Relaxed surfaces of RhBi3Ag20F32 (I-42m)

Miller indices refer to the conventional cell with roughly a = 10.5 Å, c = 14.8 Å. A slab's termination, or an adsorbate's site, needn't be the most stable one. Unless it was free, the lattice is the bulk crystal's, which may come from another functional.

A (101) slab (40 Ag, 6 Bi, 64 F and 2 Rh atoms, net moment 4 μB), relaxed in r2SCAN with the first 56 atoms held:
112
Lattice="10.4735 0 0 5.2076 9.0871 0 0 0 31.3512" pbc="T T F"
Ag 3.962 5.29 11.453
F 8.469 0.632 11.702
Ag 2.278 2.836 11.794
Ag 7.462 2.813 11.772
F 11.579 4.907 12.088
F 2.427 0.281 12.198
F 9.12 6.405 12.321
Bi 0.058 0.034 12.549
F 5.706 4.427 12.777
F 14.347 7.189 12.9
F 5.783 1.548 13.011
Ag 9.647 4.079 13.327
Ag 12.204 8.588 13.305
F 11.039 2.121 13.397
Ag 9.238 8.348 13.646
F 3.238 3.685 13.821
Ag 7.52 5.869 13.997
Ag 12.686 5.871 14.015
F 6.315 7.935 14.231
F 7.638 3.306 14.338
F 9.139 0.352 14.487
Bi 5.295 3.069 14.689
F 3.912 1.161 15.031
F 10.904 7.381 15.017
F 11.002 4.661 15.233
Ag 1.759 2.597 15.428
Ag 4.362 7.081 15.443
F 5.788 5.157 15.562
Ag 9.228 2.353 15.789
F 8.573 6.683 16.006
Ag 7.52 8.849 16.099
Ag 12.686 8.831 16.103
F 6.372 1.883 16.363
F 12.748 6.324 16.515
F 3.924 3.381 16.611
Rh 10.532 6.103 16.829
F 10.972 1.395 17.047
F 9.238 4.291 17.143
F 5.788 7.615 17.295
Ag 4.439 0.994 17.56
Ag 7.094 5.591 17.555
F 11.002 8.091 17.652
Ag 3.96 5.37 17.869
F 8.504 0.661 18.096
Ag 2.255 2.885 18.23
Ag 7.544 2.856 18.216
F 11.55 4.978 18.425
F 2.431 0.302 18.627
F 9.238 6.416 18.642
Bi 0.088 0.051 18.969
F 5.74 4.452 19.171
F 14.398 7.223 19.32
F 5.831 1.586 19.428
Ag 9.662 4.119 19.643
Ag 12.232 8.6 19.661
F 11.049 2.142 19.837
F 3.869 4.576 7.134
F 6.609 4.648 7.225
F 5.132 2.089 7.289
Ag 6.955 6.787 7.638
F 7.473 8.974 7.797
Ag 12.87 5.964 7.871
Ag 4.765 0.136 8.181
F 8.937 0.451 8.291
Rh 5.227 3.763 8.303
F 11.072 7.269 8.349
Ag 1.695 2.165 8.629
Ag 4.501 7.606 8.926
F 11.297 4.319 8.999
Ag 9.245 2.433 9.278
F 5.261 5.456 9.353
F 6.568 2.877 9.51
F 3.812 2.976 9.509
F 8.529 6.682 9.49
Ag 7.195 0.078 9.707
Ag 7.816 8.888 10.047
F 12.901 6.551 10.259
Bi 10.566 6.023 10.398
F 11.041 1.445 10.632
F 9.137 4.198 10.698
Ag 4.771 1.418 10.913
F 5.843 7.623 10.863
Ag 7.045 5.578 11.128
F 10.803 8.306 11.168
Ag 9.299 8.24 19.971
F 3.283 3.489 20.288
Ag 7.25 5.921 20.402
F 6.406 8.033 20.648
F 9.051 0.36 20.829
F 7.723 3.563 20.82
Ag 13.392 5.856 20.854
Bi 5.268 3.007 21.178
F 4.112 0.923 21.395
F 11.211 7.407 21.424
F 11.361 4.718 21.571
F 5.209 5.206 21.81
Ag 1.783 2.404 21.951
F 8.88 6.638 22.081
Ag 9.235 2.31 22.228
Ag 4.65 7.729 22.474
Ag 7.624 8.769 22.696
Ag 12.601 9.066 22.734
F 6.626 2.083 22.918
F 10.858 0.917 23.013
F 3.883 3.017 23.039
Bi 10.715 6.124 23.118
F 12.953 6.787 23.212
Ag 7.15 5.053 23.268
F 9.263 4.268 23.472
F 6.465 7.12 23.741
Ag 4.495 1.095 23.912
F 10.452 8.166 24.113

A (100) slab (40 Ag, 6 Bi, 64 F and 2 Rh atoms, net moment 8 μB), relaxed in r2SCAN with the first 52 atoms held:
112
Lattice="10.5027 0 0 0 14.7704 0 0 0 24.8927" pbc="T T F"
F 0.92 1.835 10.74
F 9.583 12.936 10.74
F 4.294 1.74 10.79
F 9.529 5.41 10.794
F 6.221 5.645 10.778
F 4.282 9.125 10.778
F 0.974 9.36 10.794
F 6.209 13.031 10.79
Ag 6.617 0.578 11.128
Ag 9.222 3.054 11.101
Ag 1.312 4.237 11.132
Ag 9.191 10.533 11.132
Ag 1.281 11.716 11.101
Ag 3.886 14.192 11.128
Ag 3.944 6.807 11.186
Ag 6.559 7.963 11.186
F 9.019 0.667 11.305
F 1.484 14.103 11.305
F 6.816 2.997 11.38
F 3.692 4.388 11.386
F 1.552 6.666 11.372
F 8.951 8.104 11.372
F 6.811 10.383 11.386
F 3.686 11.773 11.38
Ag 2.591 1.849 12.411
Ag 7.912 12.921 12.411
Ag 7.842 5.536 12.481
Ag 2.661 9.235 12.481
F 6.803 0.719 13.52
F 8.943 2.997 13.507
F 1.565 4.388 13.512
F 8.938 10.383 13.512
F 1.56 11.773 13.507
F 3.7 14.051 13.52
F 3.767 6.718 13.588
F 6.735 8.053 13.588
Ag 9.195 0.578 13.707
Ag 1.307 14.192 13.707
Ag 6.563 3.148 13.76
Ag 3.971 4.331 13.791
Ag 1.365 6.807 13.765
Ag 9.137 7.963 13.765
Ag 6.532 10.44 13.791
Ag 3.94 11.622 13.76
F 0.969 1.74 14.115
F 4.278 1.975 14.098
F 9.545 5.645 14.103
F 0.957 9.125 14.103
F 6.225 12.796 14.098
F 9.533 13.031 14.115
F 6.171 5.551 14.152
F 4.332 9.22 14.152
F 6.892 4.268 8.241
F 3.61 10.502 8.241
F 1.436 0.64 8.334
F 5.589 1.694 8.325
F 8.892 6.797 8.255
F 1.611 7.974 8.255
F 4.914 13.077 8.325
F 9.066 14.131 8.334
Ag 7.665 1.802 8.531
Ag 1.154 3.101 8.494
F 3.382 3.298 8.504
Ag 9.097 4.446 8.547
Ag 6.664 6.779 8.502
Ag 3.839 7.991 8.502
Ag 1.405 10.324 8.547
F 7.121 11.472 8.504
Ag 9.348 11.669 8.494
Ag 2.838 12.968 8.531
Ag 3.566 0.854 8.584
Ag 6.937 13.917 8.584
F 9.732 1.827 8.828
F 0.752 5.344 8.794
F 4.504 5.759 8.827
F 5.999 9.011 8.827
F 9.751 9.426 8.794
F 0.771 12.943 8.828
Bi 5.143 3.809 9.74
Bi 0 7.385 9.72
Bi 5.36 10.961 9.74
Rh 0 0 9.837
Rh 5.251 7.385 15.056
Bi 5.251 0 15.173
Bi 10.394 3.576 15.153
Bi 0.108 11.194 15.153
F 9.755 1.626 16.066
F 6.003 2.041 16.099
F 4.481 5.558 16.065
F 6.022 9.212 16.065
F 4.499 12.73 16.099
F 0.748 13.144 16.066
Ag 3.846 2.939 16.345
Ag 8.817 6.532 16.309
Ag 1.685 8.239 16.309
Ag 6.657 11.831 16.345
Ag 1.412 0.606 16.391
F 8.633 4.087 16.389
Ag 6.406 4.284 16.399
Ag 2.413 5.583 16.362
Ag 8.089 9.187 16.362
Ag 4.097 10.487 16.399
F 1.87 10.683 16.389
Ag 9.09 14.165 16.391
F 3.64 0.588 16.638
F 0.337 5.692 16.568
F 6.688 6.745 16.559
F 3.815 8.025 16.559
F 10.165 9.079 16.568
F 6.862 14.182 16.638
F 1.641 3.117 16.652
F 8.862 11.654 16.652

A (001) slab (40 Ag, 6 Bi, 64 F and 2 Rh atoms, net moment 4 μB), relaxed in r2SCAN with the first 46 atoms held:
112
Lattice="10.5027 0 0 0 10.5027 0 0 0 29.245" pbc="T T F"
Ag 9.222 1.281 12.134
F 6.816 1.56 12.077
F 8.943 3.686 12.077
F 1.56 6.816 12.077
F 3.686 8.943 12.077
Ag 1.281 9.222 12.134
Ag 6.563 3.94 12.227
Ag 3.94 6.563 12.227
Bi 5.251 0 12.772
Bi 0 5.251 12.772
Ag 1.312 1.312 13.317
Ag 9.191 9.191 13.317
Ag 3.971 3.971 13.41
Ag 6.532 6.532 13.41
F 3.692 1.565 13.467
F 1.565 3.692 13.467
F 8.938 6.811 13.467
F 6.811 8.938 13.467
F 9.529 0.974 14.49
F 0.974 9.529 14.49
Ag 7.842 2.661 14.615
F 6.171 4.332 14.63
F 4.332 6.171 14.63
Ag 2.661 7.842 14.615
F 6.221 0.957 14.725
F 9.545 4.282 14.725
F 0.957 6.221 14.725
F 4.282 9.545 14.725
F 1.552 1.552 15.745
F 8.951 8.951 15.745
F 3.767 3.767 15.797
F 6.735 6.735 15.797
Ag 3.944 1.365 15.886
Ag 1.365 3.944 15.886
Ag 9.137 6.559 15.886
Ag 6.559 9.137 15.886
Bi 0 0 16.465
Rh 5.251 5.251 16.465
Ag 6.559 1.365 17.043
Ag 9.137 3.944 17.043
Ag 1.365 6.559 17.043
Ag 3.944 9.137 17.043
F 6.735 3.767 17.132
F 3.767 6.735 17.132
F 8.951 1.552 17.184
F 1.552 8.951 17.184
F 1.164 6.434 7.232
Ag 2.593 7.909 7.214
F 4.069 9.339 7.232
F 5.461 1.06 7.856
F 9.442 5.042 7.856
Ag 3.288 1.1 8.101
Ag 1.098 4.194 8.134
Ag 9.402 7.214 8.101
Ag 6.309 9.405 8.134
F 1.075 1.058 8.175
F 9.445 9.428 8.175
F 3.351 3.998 8.458
F 6.505 7.152 8.458
Bi 5.201 5.301 9.169
F 1.424 9.079 9.541
Rh 0.015 10.488 9.476
F 9.111 1.392 9.634
Ag 6.681 1.293 9.704
Ag 9.21 3.822 9.704
Ag 1.196 6.587 9.679
Ag 3.916 9.307 9.679
F 6.722 3.781 9.797
F 3.704 6.799 9.756
Ag 2.67 2.651 10.525
Ag 7.851 7.833 10.525
F 4.25 0.952 10.837
F 1.006 4.286 10.826
F 9.551 6.253 10.837
F 6.217 9.496 10.826
F 1.009 0.967 10.907
F 9.536 9.493 10.907
F 4.315 4.376 10.979
F 6.127 6.188 10.979
F 4.336 0.922 18.282
F 0.875 4.313 18.282
F 4.316 4.303 18.253
F 6.2 6.187 18.253
F 9.581 6.167 18.282
F 6.19 9.628 18.282
F 0.991 1.025 18.38
F 9.478 9.511 18.38
Ag 2.666 2.68 18.51
Ag 7.823 7.836 18.51
F 6.761 1.536 19.517
F 8.967 3.741 19.517
Ag 6.417 4.086 19.512
Ag 3.999 6.504 19.479
F 1.514 6.728 19.46
F 3.774 8.989 19.46
Ag 1.295 9.207 19.536
Ag 9.307 1.196 19.576
Bi 5.26 0.018 20.075
Bi 10.485 5.243 20.075
F 3.776 1.693 20.841
F 1.47 3.587 20.842
F 8.809 6.726 20.841
F 6.916 9.033 20.842
Ag 1.271 1.332 21.133
Ag 3.97 3.937 21.112
Ag 6.566 6.532 21.112
Ag 9.171 9.232 21.133
F 4.441 6.062 21.641
F 0.799 9.703 21.659
F 9.342 1.16 21.928
Ag 7.88 2.623 21.933
F 6.418 4.085 21.85

A (110) slab (40 Ag, 6 Bi, 64 F and 2 Rh atoms, net moment 4 μB), relaxed in r2SCAN with the first 52 atoms held:
112
Lattice="10.4735 0 0 -0.0584 10.4733 0 0 0 30.0037" pbc="T T F"
F 0.471 0.473 11.523
F 5.715 5.747 11.619
F 9.061 3.858 11.775
F 3.808 9.083 11.775
Bi 5.237 0 13.138
F 7.58 0.424 13.146
F 3.18 1.065 13.134
Ag 9.588 1.696 13.097
F 5.648 2.345 13.129
F 1.047 3.186 13.134
Bi -0.029 5.237 13.138
F 2.314 5.661 13.129
F 8.387 6.302 13.141
F 0.382 7.582 13.146
F 6.255 8.422 13.141
Ag 9.111 9.162 13.088
Ag 1.642 9.598 13.097
Ag 3.904 3.925 13.187
Ag 6.908 4.361 13.179
Ag 4.322 6.932 13.179
F 9.073 3.846 14.5
F 3.795 9.095 14.5
F 0.507 0.51 14.657
F 5.678 5.71 14.752
Ag 2.22 2.232 14.996
Ag 7.404 2.237 15.028
Ag 2.196 7.416 15.028
Ag 7.361 7.402 15.04
F 5.724 0.496 15.347
F 0.464 5.727 15.347
F 9.023 9.073 15.474
F 3.914 3.936 15.55
Bi 0 0 16.851
F 2.369 0.429 16.851
F 8.41 1.037 16.851
Ag 4.338 1.794 16.851
F 0.416 2.371 16.851
F 6.225 3.283 16.851
Ag 9.109 3.965 16.851
Ag 1.77 4.348 16.851
Rh 5.208 5.237 16.851
F 7.423 5.621 16.851
F 3.249 6.243 16.851
Ag 9.511 6.933 16.851
F 5.579 7.455 16.851
F 0.99 8.416 16.851
Ag 3.914 9.131 16.851
Ag 6.88 9.549 16.851
F 3.914 3.936 18.151
F 9.023 9.073 18.228
F 5.724 0.496 18.354
F 0.464 5.727 18.354
F 6.582 6.618 7.274
Ag 8.083 8.128 7.717
Ag 2.543 2.557 7.893
F 9.607 9.66 7.971
F 3.99 0.808 8.105
F 0.785 3.995 8.105
F 4.447 4.472 8.09
F 1.144 1.15 9.079
Bi 5.809 5.841 9.175
Ag 10.281 7.05 9.226
Ag 6.993 10.32 9.226
Ag 5.038 2.372 9.338
Ag 2.343 5.051 9.338
F 6.905 3.778 9.413
Ag 9.414 3.92 9.398
F 3.74 6.926 9.413
Ag 3.867 9.435 9.398
F 8.204 6.154 9.453
F 6.108 8.239 9.453
F 8.879 1.232 9.709
F 1.182 8.885 9.709
Rh 10.262 10.319 9.734
F 8.974 9.024 10.52
F 5.633 0.602 10.934
F 3.73 3.751 10.864
F 0.571 5.637 10.934
Ag 2.15 2.162 11.041
Ag 7.35 2.315 11.3
Ag 2.274 7.363 11.3
Ag 7.441 7.482 11.378
Ag 7.388 2.261 18.635
Ag 2.22 7.4 18.635
Ag 7.361 7.402 18.637
Ag 2.219 2.231 18.703
F 5.681 5.712 18.959
F 0.505 0.508 19.062
F 9.064 3.946 19.211
F 3.896 9.086 19.211
F 7.76 0.417 20.439
Ag 9.615 1.83 20.425
F 5.621 2.528 20.441
F 2.496 5.635 20.441
F 0.373 7.762 20.439
Ag 1.777 9.625 20.425
F 3.244 1.034 20.507
F 1.016 3.25 20.507
Ag 3.767 3.788 20.536
Ag 6.978 4.488 20.452
Ag 4.449 7.003 20.452
Bi 5.325 0.064 20.644
Bi 0.034 5.325 20.644
F 8.436 6.339 20.565
F 6.292 8.471 20.565
Ag 8.835 8.884 20.629
F 9.076 3.926 21.989
F 3.875 9.098 21.989
Ag 7.587 2.416 22.303
Ag 2.374 7.6 22.303
F 6.12 0.912 22.605
F 0.878 6.125 22.605
